Relaxed surfaces of Mn6GeSi (P-6m2)

Miller indices refer to the conventional cell with roughly a = 5.3 Å, c = 4.3 Å. A slab's termination, or an adsorbate's site, needn't be the most stable one. Unless it was free, the lattice is the bulk crystal's, which may come from another functional.

A (10-10) slab (3 Ge, 18 Mn and 3 Si atoms, net moment 14.8 μB), relaxed in r2SCAN with the first 8 atoms held:
24
Lattice="4.3477 0 0 0 5.2414 0 0 0 26.4611" pbc="T T F"
Si 2.174 0 11.742
Mn 2.174 2.621 11.745
Mn 0 1.292 12.408
Mn 0 3.95 12.408
Mn 2.174 1.31 14.025
Mn 2.174 3.931 14.025
Ge 0 0 14.719
Mn 0 2.621 14.719
Si 2.174 2.621 7.246
Mn 2.174 0 7.317
Mn 0 1.376 7.742
Mn 0 3.865 7.742
Mn 2.174 1.333 9.497
Mn 2.174 3.909 9.497
Mn 0 0 10.03
Ge 0 2.621 10.109
Si 2.174 2.621 16.343
Mn 2.174 0 16.414
Mn 0 1.355 16.978
Mn 0 3.886 16.978
Mn 2.174 1.373 18.65
Mn 2.174 3.868 18.65
Mn 0 0 19.192
Ge 0 2.621 19.416

A (0001) slab (3 Ge, 18 Mn and 3 Si atoms, net moment 17.1 μB), relaxed in r2SCAN with the first 8 atoms held:
24
Lattice="5.2414 0 0 2.6207 4.6016 0 0 0 25.1492" pbc="T T F"
Si 2.621 1.482 11.488
Mn 5.241 1.479 11.488
Mn 3.931 3.801 11.488
Mn 6.552 3.801 11.488
Mn 1.329 0.816 13.662
Mn 3.912 0.816 13.662
Mn 2.621 3.106 13.662
Ge 5.241 3.107 13.662
Si 2.621 1.496 7.089
Mn 5.241 1.466 7.135
Mn 3.943 3.809 7.054
Mn 6.539 3.809 7.054
Mn 1.332 0.817 9.317
Mn 3.909 0.817 9.317
Mn 2.621 3.105 9.288
Ge 5.241 3.114 9.3
Si 2.621 1.471 15.829
Mn 3.942 3.783 15.844
Mn 6.54 3.783 15.844
Mn 5.241 1.489 15.866
Mn 1.33 0.811 18.042
Mn 3.911 0.811 18.042
Mn 2.621 3.138 17.975
Ge 5.241 3.111 18.217

A (30-31) slab (8 Ge, 48 Mn and 8 Si atoms, net moment 47.2 μB), relaxed in r2SCAN with the first 24 atoms held:
64
Lattice="5.2414 0 0 2.6207 13.8309 0 0 0 25.2064" pbc="T T F"
Ge 2.621 3.603 10.765
Mn 5.241 3.602 10.766
Mn 1.31 5.884 10.834
Mn 3.931 5.884 10.834
Mn 3.912 12.571 11.479
Mn 6.57 12.571 11.479
Mn 2.621 1.011 11.577
Si 5.241 1.012 11.574
Ge 2.621 7.703 12.212
Mn 5.241 7.702 12.212
Mn 3.931 9.984 12.281
Mn 6.552 9.984 12.281
Mn 1.292 2.84 12.926
Mn 3.95 2.84 12.926
Mn 2.621 5.111 13.024
Si 5.241 5.112 13.02
Mn 1.31 0.253 13.727
Mn 3.931 0.253 13.727
Ge 2.621 11.803 13.658
Mn 5.241 11.802 13.659
Mn 3.95 6.94 14.372
Mn 6.533 6.94 14.372
Mn 2.621 9.211 14.47
Si 5.241 9.212 14.467
Mn 1.325 0.307 7.05
Mn 3.916 0.307 7.05
Si 2.621 2.534 7.311
Mn 5.241 2.528 7.36
Mn 2.621 8.983 7.753
Ge 5.241 9.214 7.791
Mn 3.917 11.42 7.895
Mn 6.566 11.42 7.895
Mn 5.241 6.69 8.546
Mn 1.35 4.38 8.551
Mn 3.891 4.38 8.551
Si 2.621 6.59 8.692
Mn 2.621 13.294 9.254
Ge 5.241 13.311 9.292
Mn 1.32 1.75 9.462
Mn 3.921 1.75 9.462
Mn 3.913 8.47 10.012
Mn 6.57 8.47 10.012
Si 2.621 10.726 10.14
Mn 5.241 10.723 10.082
Mn 2.621 2.069 15.141
Ge 5.241 2.079 15.111
Mn 1.3 4.364 15.185
Mn 3.942 4.364 15.185
Mn 3.968 11.058 15.788
Mn 6.515 11.058 15.788
Si 5.241 13.32 15.915
Mn 2.621 13.339 15.963
Mn 3.959 8.461 16.644
Mn 6.523 8.461 16.644
Mn 2.621 6.09 16.704
Ge 5.241 6.224 16.696
Mn 1.316 1.371 17.34
Mn 3.926 1.371 17.34
Si 2.621 3.55 17.298
Mn 5.241 3.767 17.483
Mn 2.621 10.282 17.92
Ge 5.241 10.232 18.134
Mn 3.949 12.54 18.129
Mn 6.534 12.54 18.129

A (11-20) slab (4 Ge, 24 Mn and 4 Si atoms, net moment 21.6 μB), relaxed in r2SCAN with the first 12 atoms held:
32
Lattice="4.3477 0 0 0 9.1097 0 0 0 24.9509" pbc="T T F"
Mn 0 1.496 11.13
Ge 0 6.03 11.129
Si 2.174 2.948 11.207
Mn 2.174 7.512 11.192
Mn 0 3.726 12.435
Mn 2.174 0.664 12.516
Mn 2.174 5.208 12.534
Mn 0 8.292 12.453
Ge 0 1.444 13.777
Mn 2.174 2.925 13.84
Mn 0 6.02 13.778
Si 2.174 7.471 13.855
Mn 0 3.7 7.113
Mn 2.174 5.202 7.377
Ge 0 1.452 8.461
Mn 0 6.143 8.465
Mn 2.174 2.903 8.616
Si 2.174 7.417 8.653
Mn 0 8.308 9.728
Mn 2.174 0.633 9.786
Mn 0 3.782 9.76
Mn 2.174 5.216 9.96
Mn 0 8.251 15.021
Mn 2.174 0.571 15.202
Mn 0 3.787 15.221
Mn 2.174 5.183 15.218
Mn 0 1.543 16.387
Si 2.174 2.871 16.392
Ge 0 6.013 16.514
Mn 2.174 7.39 16.493
Mn 0 8.367 17.626
Mn 2.174 0.784 17.806
